Relaxed structures from a DFT study of CH3C(CH)C(CH2)CH3 adsorbed on Ru(10-15)

They can include metastable forms and reference structures, such as a clean host or a free molecule. Learned potentials proposed many of the starting structures, and made any amorphous part.

A slab (C6H9Ru80), relaxed in rev-vdW-DF2 with the first 40 atoms held:
95
Lattice="12.5651 0 0 -1.1695 10.7792 0 0 0 25" pbc="T T F"
Ru 6.883 0.747 6
Ru 6.591 3.442 6
Ru 6.299 6.136 6
Ru 6.006 8.831 6
Ru 0.308 0.034 6.134
Ru 0.016 2.728 6.134
Ru -0.276 5.423 6.134
Ru -0.569 8.118 6.134
Ru 4.544 1.856 6.803
Ru 4.252 4.551 6.803
Ru 3.96 7.246 6.803
Ru 3.667 9.941 6.803
Ru 10.535 1.143 6.937
Ru 10.242 3.838 6.937
Ru 9.95 6.533 6.937
Ru 9.657 9.227 6.937
Ru 2.498 0.271 7.607
Ru 2.205 2.966 7.607
Ru 1.913 5.661 7.607
Ru 1.621 8.355 7.607
Ru 8.196 2.252 7.741
Ru 7.903 4.947 7.741
Ru 7.611 7.642 7.741
Ru 7.318 10.337 7.741
Ru 0.159 1.381 8.411
Ru -0.134 4.075 8.411
Ru -0.426 6.77 8.411
Ru -0.718 9.465 8.411
Ru 6.149 0.667 8.544
Ru 5.857 3.362 8.544
Ru 5.564 6.057 8.544
Ru 5.272 8.752 8.544
Ru 10.385 2.49 9.214
Ru 10.092 5.185 9.214
Ru 9.8 7.88 9.214
Ru 9.508 10.574 9.214
Ru 3.81 1.777 9.348
Ru 3.518 4.471 9.348
Ru 3.225 7.166 9.348
Ru 2.933 9.861 9.348
Ru 8.35 0.905 10.01
Ru 8.057 3.599 10.006
Ru 7.754 6.294 9.99
Ru 7.471 8.991 10.011
Ru 1.772 0.191 10.114
Ru 1.474 2.89 10.118
Ru 1.185 5.582 10.13
Ru 0.892 8.281 10.127
Ru 6.005 2.016 10.792
Ru 5.712 4.708 10.793
Ru 5.416 7.405 10.793
Ru 5.129 10.1 10.793
Ru 11.964 1.295 10.94
Ru 11.673 3.993 10.937
Ru 11.384 6.706 10.935
Ru 11.084 9.389 10.927
Ru 3.928 0.428 11.642
Ru 3.634 3.119 11.643
Ru 3.349 5.812 11.643
Ru 3.051 8.51 11.645
Ru 9.628 2.411 11.744
Ru 9.326 5.089 11.725
Ru 9.045 7.799 11.722
Ru 8.757 10.489 11.737
Ru 1.572 1.522 12.322
Ru 1.305 4.191 12.325
Ru 1.047 6.913 12.34
Ru 0.721 9.668 12.317
Ru 7.547 0.82 12.472
Ru 7.258 3.514 12.47
Ru 6.963 6.204 12.463
Ru 6.669 8.907 12.468
Ru 11.894 2.631 13.086
Ru 11.561 5.323 13.14
Ru 11.011 10.741 13.09
Ru 5.321 1.94 13.229
Ru 5.031 4.636 13.227
Ru 4.745 7.332 13.23
Ru 11.303 8.016 13.158
Ru 4.442 10.024 13.228
C 0.036 6.873 14.311
H 1.151 7.048 14.437
H 8.977 7.275 14.555
C 10.058 7.272 14.751
C 10.598 5.946 15.14
C -0.537 5.911 15.216
H 8.739 4.882 15.285
H 10.326 8.076 15.467
H 1.293 4.914 15.769
C 9.701 4.949 15.816
H 10.137 3.941 15.853
C 0.272 5.06 16.15
H -0.185 4.071 16.295
H 9.486 5.276 16.85
H 0.336 5.543 17.141

A slab (C6H9Ru80), relaxed in rev-vdW-DF2 with the first 40 atoms held:
95
Lattice="12.5651 0 0 -1.1695 10.7792 0 0 0 25" pbc="T T F"
Ru 6.883 0.747 6
Ru 6.591 3.442 6
Ru 6.299 6.136 6
Ru 6.006 8.831 6
Ru 0.308 0.034 6.134
Ru 0.016 2.728 6.134
Ru -0.276 5.423 6.134
Ru -0.569 8.118 6.134
Ru 4.544 1.856 6.803
Ru 4.252 4.551 6.803
Ru 3.96 7.246 6.803
Ru 3.667 9.941 6.803
Ru 10.535 1.143 6.937
Ru 10.242 3.838 6.937
Ru 9.95 6.533 6.937
Ru 9.657 9.227 6.937
Ru 2.498 0.271 7.607
Ru 2.205 2.966 7.607
Ru 1.913 5.661 7.607
Ru 1.621 8.355 7.607
Ru 8.196 2.252 7.741
Ru 7.903 4.947 7.741
Ru 7.611 7.642 7.741
Ru 7.318 10.337 7.741
Ru 0.159 1.381 8.411
Ru -0.134 4.075 8.411
Ru -0.426 6.77 8.411
Ru -0.718 9.465 8.411
Ru 6.149 0.667 8.544
Ru 5.857 3.362 8.544
Ru 5.564 6.057 8.544
Ru 5.272 8.752 8.544
Ru 10.385 2.49 9.214
Ru 10.092 5.185 9.214
Ru 9.8 7.88 9.214
Ru 9.508 10.574 9.214
Ru 3.81 1.777 9.348
Ru 3.518 4.471 9.348
Ru 3.225 7.166 9.348
Ru 2.933 9.861 9.348
Ru 8.347 0.91 10.006
Ru 8.059 3.6 10.011
Ru 7.764 6.293 10.007
Ru 7.469 8.989 9.999
Ru 1.766 0.199 10.103
Ru 1.479 2.888 10.12
Ru 1.184 5.58 10.115
Ru 0.89 8.28 10.122
Ru 6.002 2.015 10.793
Ru 5.712 4.709 10.794
Ru 5.418 7.405 10.793
Ru 5.123 10.099 10.793
Ru 11.978 1.296 10.936
Ru 11.669 4 10.941
Ru 11.383 6.69 10.945
Ru 11.101 9.386 10.936
Ru 3.924 0.419 11.649
Ru 3.636 3.123 11.644
Ru 3.347 5.809 11.638
Ru 3.051 8.515 11.647
Ru 9.629 2.403 11.742
Ru 9.339 5.108 11.744
Ru 9.034 7.786 11.728
Ru 8.738 10.498 11.714
Ru 1.601 1.574 12.313
Ru 1.276 4.221 12.327
Ru 1.035 6.874 12.311
Ru 0.692 9.598 12.364
Ru 7.553 0.822 12.468
Ru 7.256 3.513 12.471
Ru 6.968 6.211 12.468
Ru 6.67 8.901 12.465
Ru 11.893 2.672 13.08
Ru 11.607 5.333 13.091
Ru 10.974 10.757 13.146
Ru 5.32 1.937 13.228
Ru 5.032 4.635 13.231
Ru 4.735 7.333 13.226
Ru 11.303 8.086 13.155
Ru 4.454 10.028 13.229
C 10.124 9.179 14.444
C 0.33 9.202 14.508
H 9.053 8.993 14.578
H 1.413 9.17 14.72
H -0.073 8.201 14.863
C -0.417 10.34 15.08
H 2.48 0.838 15.247
C 10.741 10.158 15.283
C 1.546 0.626 15.79
H 0.995 1.569 15.895
H 10.044 0.129 16.055
C 11.117 0.182 16.28
H 11.414 1.241 16.283
H 1.821 0.273 16.801
H 10.11 10.57 17.299

A slab (C6H9Ru80), relaxed in rev-vdW-DF2 with the first 40 atoms held:
95
Lattice="12.5651 0 0 -1.1695 10.7792 0 0 0 25" pbc="T T F"
Ru 6.883 0.747 6
Ru 6.591 3.442 6
Ru 6.299 6.136 6
Ru 6.006 8.831 6
Ru 0.308 0.034 6.134
Ru 0.016 2.728 6.134
Ru -0.276 5.423 6.134
Ru -0.569 8.118 6.134
Ru 4.544 1.856 6.803
Ru 4.252 4.551 6.803
Ru 3.96 7.246 6.803
Ru 3.667 9.941 6.803
Ru 10.535 1.143 6.937
Ru 10.242 3.838 6.937
Ru 9.95 6.533 6.937
Ru 9.657 9.227 6.937
Ru 2.498 0.271 7.607
Ru 2.205 2.966 7.607
Ru 1.913 5.661 7.607
Ru 1.621 8.355 7.607
Ru 8.196 2.252 7.741
Ru 7.903 4.947 7.741
Ru 7.611 7.642 7.741
Ru 7.318 10.337 7.741
Ru 0.159 1.381 8.411
Ru -0.134 4.075 8.411
Ru -0.426 6.77 8.411
Ru -0.718 9.465 8.411
Ru 6.149 0.667 8.544
Ru 5.857 3.362 8.544
Ru 5.564 6.057 8.544
Ru 5.272 8.752 8.544
Ru 10.385 2.49 9.214
Ru 10.092 5.185 9.214
Ru 9.8 7.88 9.214
Ru 9.508 10.574 9.214
Ru 3.81 1.777 9.348
Ru 3.518 4.471 9.348
Ru 3.225 7.166 9.348
Ru 2.933 9.861 9.348
Ru 8.341 0.9 9.985
Ru 8.055 3.599 10.014
Ru 7.765 6.301 10.009
Ru 7.479 9.005 10.015
Ru 1.766 0.193 10.113
Ru 1.472 2.887 10.113
Ru 1.183 5.579 10.117
Ru 0.893 8.274 10.111
Ru 5.993 2.017 10.8
Ru 5.708 4.718 10.792
Ru 5.417 7.398 10.797
Ru 5.117 10.094 10.797
Ru 11.383 6.677 10.934
Ru 11.094 9.388 10.942
Ru 11.994 1.303 10.957
Ru 11.678 3.98 10.954
Ru 3.927 0.423 11.633
Ru 3.641 3.124 11.643
Ru 3.342 5.823 11.639
Ru 3.06 8.508 11.646
Ru 9.33 5.109 11.738
Ru 9.041 7.807 11.744
Ru 9.635 2.444 11.751
Ru 8.784 10.495 11.835
Ru 1.62 1.537 12.328
Ru 1.304 4.239 12.331
Ru 0.989 6.915 12.322
Ru 0.719 9.616 12.325
Ru 7.519 0.831 12.519
Ru 7.224 3.546 12.472
Ru 6.971 6.213 12.472
Ru 6.652 8.869 12.475
Ru 11.919 2.639 13.134
Ru 11.604 5.361 13.084
Ru 11.303 8.015 13.077
Ru 11.148 10.685 13.132
Ru 5.283 1.955 13.235
Ru 5.014 4.642 13.23
Ru 4.73 7.332 13.236
Ru 4.419 10.015 13.232
C 9.452 1.064 13.373
H 8.44 0.763 14.034
C 10.259 1.805 14.376
H 8.764 3.354 14.677
C 11.42 1.124 14.966
H 9.353 9.908 14.981
C 10.297 10.46 15.05
C 9.507 2.786 15.26
H -0.02 2.938 15.534
H 10.176 3.513 15.741
H 11.016 10.045 15.765
C 12.31 1.921 15.906
H 0.698 1.399 16.066
H 8.971 2.236 16.059
H 11.809 2.052 16.882

A slab (C6H9Ru80), relaxed in rev-vdW-DF2 with the first 40 atoms held:
95
Lattice="12.5651 0 0 -1.1695 10.7792 0 0 0 25" pbc="T T F"
Ru 6.883 0.747 6
Ru 6.591 3.442 6
Ru 6.299 6.136 6
Ru 6.006 8.831 6
Ru 0.308 0.034 6.134
Ru 0.016 2.728 6.134
Ru -0.276 5.423 6.134
Ru -0.569 8.118 6.134
Ru 4.544 1.856 6.803
Ru 4.252 4.551 6.803
Ru 3.96 7.246 6.803
Ru 3.667 9.941 6.803
Ru 10.535 1.143 6.937
Ru 10.242 3.838 6.937
Ru 9.95 6.533 6.937
Ru 9.657 9.227 6.937
Ru 2.498 0.271 7.607
Ru 2.205 2.966 7.607
Ru 1.913 5.661 7.607
Ru 1.621 8.355 7.607
Ru 8.196 2.252 7.741
Ru 7.903 4.947 7.741
Ru 7.611 7.642 7.741
Ru 7.318 10.337 7.741
Ru 0.159 1.381 8.411
Ru -0.134 4.075 8.411
Ru -0.426 6.77 8.411
Ru -0.718 9.465 8.411
Ru 6.149 0.667 8.544
Ru 5.857 3.362 8.544
Ru 5.564 6.057 8.544
Ru 5.272 8.752 8.544
Ru 10.385 2.49 9.214
Ru 10.092 5.185 9.214
Ru 9.8 7.88 9.214
Ru 9.508 10.574 9.214
Ru 3.81 1.777 9.348
Ru 3.518 4.471 9.348
Ru 3.225 7.166 9.348
Ru 2.933 9.861 9.348
Ru 8.35 0.906 10.008
Ru 8.057 3.599 10.012
Ru 7.751 6.294 9.991
Ru 7.472 8.992 10.013
Ru 1.772 0.193 10.116
Ru 1.474 2.887 10.121
Ru 1.185 5.58 10.129
Ru 0.894 8.282 10.12
Ru 6.008 2.016 10.793
Ru 5.713 4.706 10.791
Ru 5.417 7.403 10.794
Ru 5.128 10.101 10.794
Ru 11.677 4.006 10.95
Ru 11.367 6.703 10.926
Ru 11.095 9.374 10.939
Ru 11.961 1.292 10.95
Ru 3.931 0.428 11.64
Ru 3.639 3.116 11.64
Ru 3.342 5.812 11.646
Ru 3.049 8.511 11.643
Ru 9.629 2.407 11.741
Ru 9.328 5.091 11.714
Ru 9.04 7.803 11.704
Ru 8.755 10.489 11.735
Ru 1.552 1.524 12.332
Ru 1.308 4.181 12.32
Ru 1.046 6.925 12.327
Ru 0.725 9.667 12.308
Ru 7.553 0.82 12.472
Ru 7.257 3.511 12.473
Ru 6.956 6.204 12.461
Ru 6.668 8.904 12.47
Ru 11.894 2.635 13.091
Ru 11.021 10.709 13.098
Ru 5.322 1.938 13.228
Ru 5.03 4.636 13.226
Ru 11.579 5.32 13.186
Ru 4.742 7.332 13.231
Ru 11.293 8.059 13.2
Ru 4.444 10.022 13.229
C 0.109 6.957 14.284
H 1.218 7.242 14.327
H 9.058 6.345 14.462
C 10.127 6.551 14.551
H 10.289 7.647 14.852
C -0.223 5.891 15.204
C 10.942 5.601 15.276
H 1.809 5.254 15.531
H 9.364 4.203 15.673
C 0.827 5.198 16.024
H 10.977 3.613 16.144
C 10.333 4.503 16.096
H 0.587 4.138 16.184
H 0.91 5.678 17.014
H 10.159 4.851 17.129

A slab (C6H9Ru80), relaxed in rev-vdW-DF2 with the first 40 atoms held:
95
Lattice="12.5651 0 0 -1.1695 10.7792 0 0 0 25" pbc="T T F"
Ru 6.883 0.747 6
Ru 6.591 3.442 6
Ru 6.299 6.136 6
Ru 6.006 8.831 6
Ru 0.308 0.034 6.134
Ru 0.016 2.728 6.134
Ru -0.276 5.423 6.134
Ru -0.569 8.118 6.134
Ru 4.544 1.856 6.803
Ru 4.252 4.551 6.803
Ru 3.96 7.246 6.803
Ru 3.667 9.941 6.803
Ru 10.535 1.143 6.937
Ru 10.242 3.838 6.937
Ru 9.95 6.533 6.937
Ru 9.657 9.227 6.937
Ru 2.498 0.271 7.607
Ru 2.205 2.966 7.607
Ru 1.913 5.661 7.607
Ru 1.621 8.355 7.607
Ru 8.196 2.252 7.741
Ru 7.903 4.947 7.741
Ru 7.611 7.642 7.741
Ru 7.318 10.337 7.741
Ru 0.159 1.381 8.411
Ru -0.134 4.075 8.411
Ru -0.426 6.77 8.411
Ru -0.718 9.465 8.411
Ru 6.149 0.667 8.544
Ru 5.857 3.362 8.544
Ru 5.564 6.057 8.544
Ru 5.272 8.752 8.544
Ru 10.385 2.49 9.214
Ru 10.092 5.185 9.214
Ru 9.8 7.88 9.214
Ru 9.508 10.574 9.214
Ru 3.81 1.777 9.348
Ru 3.518 4.471 9.348
Ru 3.225 7.166 9.348
Ru 2.933 9.861 9.348
Ru 8.352 0.904 10.008
Ru 8.049 3.6 10.022
Ru 7.756 6.294 10.008
Ru 7.473 8.988 10.007
Ru 1.765 0.188 10.11
Ru 1.474 2.885 10.111
Ru 1.178 5.582 10.106
Ru 0.893 8.276 10.111
Ru 6.001 2.003 10.794
Ru 5.707 4.703 10.795
Ru 5.42 7.402 10.797
Ru 5.127 10.099 10.794
Ru 11.973 1.298 10.933
Ru 11.676 3.997 10.933
Ru 11.386 6.691 10.932
Ru 11.092 9.382 10.934
Ru 3.631 3.132 11.595
Ru 3.324 5.824 11.641
Ru 3.916 0.436 11.652
Ru 9.639 2.407 11.722
Ru 9.35 5.106 11.721
Ru 9.044 7.796 11.741
Ru 3.048 8.518 11.655
Ru 8.754 10.49 11.742
Ru 1.583 1.535 12.318
Ru 1.284 4.229 12.315
Ru 0.994 6.931 12.322
Ru 0.7 9.618 12.325
Ru 7.574 0.789 12.46
Ru 6.936 6.21 12.479
Ru 6.681 8.903 12.467
Ru 7.327 3.532 12.563
Ru 11.89 2.656 13.08
Ru 11.605 5.349 13.079
Ru 11.303 8.042 13.08
Ru 11.011 10.742 13.079
Ru 4.731 7.339 13.229
Ru 4.442 10.012 13.223
Ru 5.269 1.896 13.267
Ru 4.965 4.707 13.276
C 7.874 4.177 14.615
H 8.95 4.371 14.67
H 9.478 2.112 14.824
C 4.982 3.382 14.786
H 8.268 0.806 14.915
C 7.442 2.847 14.883
H 7.241 5.009 14.944
C 6.048 2.535 15.235
C 8.503 1.835 15.25
H 4.016 3.317 15.316
H 6.326 0.602 16.209
C 5.804 1.558 16.368
H 8.604 1.797 16.351
H 4.732 1.344 16.47
H 6.165 1.976 17.325
